Relaxed point defects in Pt3O4 (Pm-3n)

Each is one defect in a periodic cell, named by the atoms that it adds and removes. Nearby atoms may have rearranged, and its site needn't be the most stable one. Unless it was free, the lattice is the bulk crystal's, which may come from another functional.

One interstitial O atom (O9Pt6), relaxed in r2SCAN with the lattice free:
15
Lattice="5.7012 0.0001 -0.0001 -0.0001 5.3375 0.0003 0.0001 -0.0003 6.0247" pbc="T T T"
Pt 5.683 2.688 1.302
O 1.434 1.264 1.364
O 4.231 1.265 1.364
O 1.451 4.012 1.469
O 4.214 4.012 1.469
Pt 1.46 0.017 3.01
Pt 4.205 0.017 3.01
O 5.683 1.915 3.01
O 1.452 4.012 4.551
O 4.214 4.012 4.551
O 1.434 1.264 4.656
O 4.231 1.264 4.656
Pt 5.683 2.688 4.719
Pt 2.833 1.286 6.023
Pt 2.833 4.011 6.023
